Relaxed crystal structures

Si5H8Cl4 (I-4), relaxed in r2SCAN+D4:
{"group": "I-4", "cell": {"a": 9.131, "c": 6.969}, "sites": [["Si", "2a", 0, 0, 0], ["Si", "8g", 0.0683, 0.1931, 0.2038], ["H", "8g", 0.0094, 0.1721, 0.3994], ["H", "8g", 0.0271, 0.3388, 0.1287], ["Cl", "8g", 0.1917, 0.7049, 0.7649]]}

SiSCl2 (C2/m), relaxed in r2SCAN+D4:
{"group": "C2/m", "cell": {"a": 6.552, "b": 10.834, "c": 6.087, "beta": 92.89}, "sites": [["Si", "4i", 0.1752, 0, 0.1304], ["S", "4i", 0.8658, 0, 0.2185], ["Cl", "8j", 0.3305, 0.1506, 0.246]]}

SiOCl2 (C2/m), relaxed in r2SCAN+D4:
{"group": "C2/m", "cell": {"a": 7.089, "b": 12.299, "c": 4.574, "beta": 91.74}, "sites": [["Si", "4i", 0.1446, 0, 0.1361], ["O", "4i", 0.9181, 0, 0.2188], ["Cl", "8j", 0.2883, 0.1346, 0.2519]]}

SiOCl2 (P-1), relaxed in r2SCAN+D4:
{"group": "P-1", "cell": {"a": 11.51, "b": 6.883, "c": 4.904, "alpha": 92.93, "beta": 87.55, "gamma": 99.29}, "sites": [["Si", "2i", 0.0799, 0.958, 0.1141], ["Si", "2i", 0.294, 0.1944, 0.4237], ["O", "2i", 0.9492, 0.0163, 0.2108], ["O", "2i", 0.1895, 0.1135, 0.219], ["Cl", "2i", 0.1, 0.6834, 0.1972], ["Cl", "2i", 0.4389, 0.3126, 0.2065], ["Cl", "2i", 0.335, 0.9697, 0.6318], ["Cl", "2i", 0.2422, 0.4079, 0.6757]]}

Si4H11Cl3 (P1), relaxed in r2SCAN+D4:
{"group": "P1", "cell": {"a": 5.412, "b": 13.929, "c": 4.799, "alpha": 87.45, "beta": 55.93, "gamma": 79.44}, "sites": [["Si", "1a", 0, 0, 0], ["Si", "1a", 0.7313, 0.2466, 0.177], ["Si", "1a", 0.1568, 0.7507, 0.0458], ["Si", "1a", 0.765, 0.5366, 0.0185], ["Cl", "1a", 0.5204, 0.1376, 0.1654], ["Cl", "1a", 0.3837, 0.8475, 0.0852], ["Cl", "1a", 0.0937, 0.4396, 0.0369], ["H", "1a", -0.0165, 0.057, 0.2766], ["H", "1a", 0.77, 0.9406, 0.2614], ["H", "1a", 0.7032, 0.2476, 0.5008], ["H", "1a", 0.049, 0.2255, 0.8828], ["H", "1a", 0.5606, 0.3387, 1.1519], ["H", "1a", 0.875, 0.7459, 0.3783], ["H", "1a", 0.1028, 0.7803, 0.7831], ["H", "1a", 0.3625, 0.6534, 0.9413], ["H", "1a", 0.4837, 0.5521, 0.3621], ["H", "1a", 0.8794, 0.629, 0.9045], ["H", "1a", 0.7243, 0.4934, 0.776]]}

Si4H11Cl3 (P1), relaxed in r2SCAN+D4:
{"group": "P1", "cell": {"a": 5.366, "b": 13.662, "c": 4.735, "alpha": 87.05, "beta": 56.78, "gamma": 78.96}, "sites": [["Si", "1a", 0, 0, 0], ["Si", "1a", 0.7958, 0.2668, 0.0463], ["Si", "1a", 0.2188, 0.7808, -0.0936], ["Si", "1a", 0.8059, 0.5617, -0.0867], ["Cl", "1a", 0.5887, 0.151, 0.0509], ["Cl", "1a", 0.4789, 0.8711, -0.0627], ["Cl", "1a", 0.1303, 0.459, -0.0562], ["H", "1a", 0.2261, 0.0595, 0.7411], ["H", "1a", 0.9552, 0.0492, 0.3074], ["H", "1a", 0.8442, 0.2539, 0.3248], ["H", "1a", 0.0795, 0.2586, 0.71], ["H", "1a", 0.5751, 0.3592, 0.1031], ["H", "1a", 0.9243, 0.7813, 0.2271], ["H", "1a", 0.2151, 0.7934, 0.5984], ["H", "1a", 0.4096, 0.6794, 0.8598], ["H", "1a", 0.5399, 0.5864, 0.2631], ["H", "1a", 0.9452, 0.6493, 0.7587], ["H", "1a", 0.7399, 0.5125, 0.6988]]}

Si2H5Cl2 (P1), relaxed in r2SCAN+D4:
{"group": "P1", "cell": {"a": 5.672, "b": 14.339, "c": 5.405, "alpha": 86.63, "beta": 45.77, "gamma": 77.63}, "sites": [["Si", "1a", 0, 0, 0], ["Si", "1a", 0.8825, 0.2835, 0.2333], ["Si", "1a", -0.0947, 0.7275, 0.9572], ["Si", "1a", 0.7846, 0.5745, 1.0367], ["Cl", "1a", 0.6065, 0.0999, 0.1104], ["Cl", "1a", 0.5888, 0.821, 0.9357], ["Cl", "1a", 0.1683, 0.3538, 1.2272], ["Cl", "1a", 0.3929, 0.5856, 1.0674], ["H", "1a", 0.2408, 0.0517, 0.9198], ["H", "1a", 0.8526, -0.049, 0.3121], ["H", "1a", 0.8058, 0.2055, 0.4526], ["H", "1a", 0.087, 0.2454, 0.8697], ["H", "1a", 0.5705, 0.3555, 0.3805], ["H", "1a", 0.8388, 0.7677, 0.2514], ["H", "1a", 0.165, 0.9307, 0.6981], ["H", "1a", 0.6559, 0.5458, 0.3721], ["H", "1a", 0.2578, 0.726, 0.6276], ["H", "1a", 1.0718, 0.4977, 0.7497]]}

Si2H5Cl2 (P1), relaxed in r2SCAN+D4:
{"group": "P1", "cell": {"a": 6.325, "b": 12.133, "c": 4.376, "alpha": 89.18, "beta": 70.22, "gamma": 88.81}, "sites": [["Si", "1a", 0, 0, 0], ["Si", "1a", 0.6475, -0.0032, -0.0659], ["Si", "1a", 0.2033, 0.7019, 0.1474], ["Si", "1a", -0.2087, 0.3863, 0.3389], ["Cl", "1a", 0.1274, 0.1562, -0.105], ["Cl", "1a", 0.8836, 0.7153, 0.129], ["Cl", "1a", 0.5488, 0.2904, 0.2606], ["Cl", "1a", 0.2461, 0.5521, 1.3383], ["H", "1a", -0.0068, -0.0285, 0.3338], ["H", "1a", 0.1677, 0.9241, 0.778], ["H", "1a", 0.4639, 0.0092, 0.2509], ["H", "1a", 0.6362, 0.0877, 0.711], ["H", "1a", 0.675, 0.4773, -0.4435], ["H", "1a", 0.2299, 0.7888, 0.3621], ["H", "1a", 0.6211, 0.8898, 0.7902], ["H", "1a", -0.0755, 0.3176, 0.4896], ["H", "1a", -0.068, 0.43, 0.0196], ["H", "1a", 0.3644, 0.71, 0.815]]}

Si2H4Cl3 (P1), relaxed in r2SCAN+D4:
{"group": "P1", "cell": {"a": 5.484, "b": 15.731, "c": 6.612, "alpha": 47.15, "beta": 59.91, "gamma": 81.34}, "sites": [["Si", "1a", 0, 0, 0], ["Si", "1a", 0.9235, 0.1973, 0.1146], ["Si", "1a", 0.1996, 0.7285, 1.1396], ["Si", "1a", 0.9412, 0.4407, 0.2045], ["Cl", "1a", 0.6832, 0.1179, 0.0824], ["Cl", "1a", 0.445, 0.8531, 1.0329], ["Cl", "1a", 0.2252, 0.3419, 0.1726], ["Cl", "1a", 0.7797, 0.6619, 0.5222], ["Cl", "1a", 0.2013, 0.8012, 0.7446], ["Cl", "1a", 0.3743, 0.5874, 1.2832], ["H", "1a", -0.0749, 0.9223, 0.3462], ["H", "1a", 0.2633, 0.0924, 0.8411], ["H", "1a", 0.9581, 0.0964, 0.3872], ["H", "1a", 0.2042, 0.2796, 0.7881], ["H", "1a", 0.7353, 0.2637, 0.178], ["H", "1a", 0.1083, 0.5706, -0.0926], ["H", "1a", 0.8396, 0.4101, 0.5064], ["H", "1a", 0.6909, 0.4062, 1.2219]]}

Si4H9Cl5 (P1), relaxed in r2SCAN+D4:
{"group": "P1", "cell": {"a": 6.365, "b": 16.854, "c": 6.86, "alpha": 37.13, "beta": 51.42, "gamma": 64.6}, "sites": [["Si", "1a", 0, 0, 0], ["Si", "1a", 0.9115, 0.064, 0.6062], ["Si", "1a", 0.2573, 0.6565, 0.1661], ["Si", "1a", 0.9497, 0.4212, 0.341], ["Cl", "1a", 0.7219, 0.0768, 0.1886], ["Cl", "1a", 0.4642, 0.7214, 0.1634], ["Cl", "1a", 0.2473, 0.3576, 0.1213], ["Cl", "1a", 0.8579, 0.601, 0.5708], ["Cl", "1a", 0.29, 0.8058, 0.6554], ["H", "1a", 0.9468, 0.8539, 0.3429], ["H", "1a", 0.2729, 0.0495, 0.8234], ["H", "1a", 0.7627, -0.054, 0.8244], ["H", "1a", 0.1626, 0.1133, 1.255], ["H", "1a", 0.7347, 0.1695, 0.5126], ["H", "1a", 0.0092, 0.5678, 1.0289], ["H", "1a", 0.9666, 0.3631, 0.6411], ["H", "1a", 0.6844, 0.3785, 0.4853], ["H", "1a", 0.3675, 0.5423, 0.2444]]}

Si2H4Cl3 (P1), relaxed in PBE+D3:
{"group": "P1", "cell": {"a": 5.431, "b": 15.619, "c": 6.519, "alpha": 48, "beta": 60.71, "gamma": 82.49}, "sites": [["Si", "1a", 0, 0, 0], ["Si", "1a", 0.9175, 0.1986, 0.1184], ["Si", "1a", 0.1922, 0.7332, 0.1435], ["Si", "1a", 0.9326, 0.4397, 0.2166], ["Cl", "1a", 0.6759, 0.1169, 0.0826], ["Cl", "1a", 0.4478, 0.8609, 0.0283], ["Cl", "1a", 0.2219, 0.3437, 0.1702], ["Cl", "1a", 0.7725, 0.6671, 0.5306], ["Cl", "1a", 0.1858, 0.8019, 0.7514], ["Cl", "1a", 0.3668, 0.5918, 0.2898], ["H", "1a", 0.9303, 0.927, 0.3445], ["H", "1a", 0.2643, 0.0968, 0.8336], ["H", "1a", 0.9522, 0.0987, 0.3935], ["H", "1a", 0.1998, 0.2806, 0.7911], ["H", "1a", 0.7247, 0.2647, 0.1816], ["H", "1a", 0.0988, 0.5701, 0.9242], ["H", "1a", 0.8355, 0.4065, 0.524], ["H", "1a", 0.6778, 0.4045, 0.233]]}

Si4H9Cl5 (P1), relaxed in r2SCAN+D4:
{"group": "P1", "cell": {"a": 5.48, "b": 15.603, "c": 6.639, "alpha": 46.91, "beta": 57.16, "gamma": 79.65}, "sites": [["Si", "1a", 0, 0, 0], ["Si", "1a", 0.9376, 0.2159, 0.0614], ["Si", "1a", 0.1628, 0.7414, 0.1429], ["Si", "1a", 0.9598, 0.4728, 0.1156], ["Cl", "1a", 0.6906, 0.1337, 0.0449], ["Cl", "1a", 0.4411, 0.8602, 0.0277], ["Cl", "1a", 0.2403, 0.3656, 0.1058], ["Cl", "1a", 0.1817, 0.818, 0.736], ["Cl", "1a", 0.3241, 0.5928, 0.284], ["H", "1a", 0.9617, 0.9491, 0.3114], ["H", "1a", 0.2849, 0.1065, 0.7536], ["H", "1a", 0.9394, 0.1146, 0.3602], ["H", "1a", 0.2438, 0.287, 0.7365], ["H", "1a", 0.7663, 0.2962, 0.0857], ["H", "1a", 0.154, 0.603, 0.8249], ["H", "1a", 0.8103, 0.434, 0.4413], ["H", "1a", 0.7322, 0.451, 0.0887], ["H", "1a", 0.849, 0.697, 0.432]]}
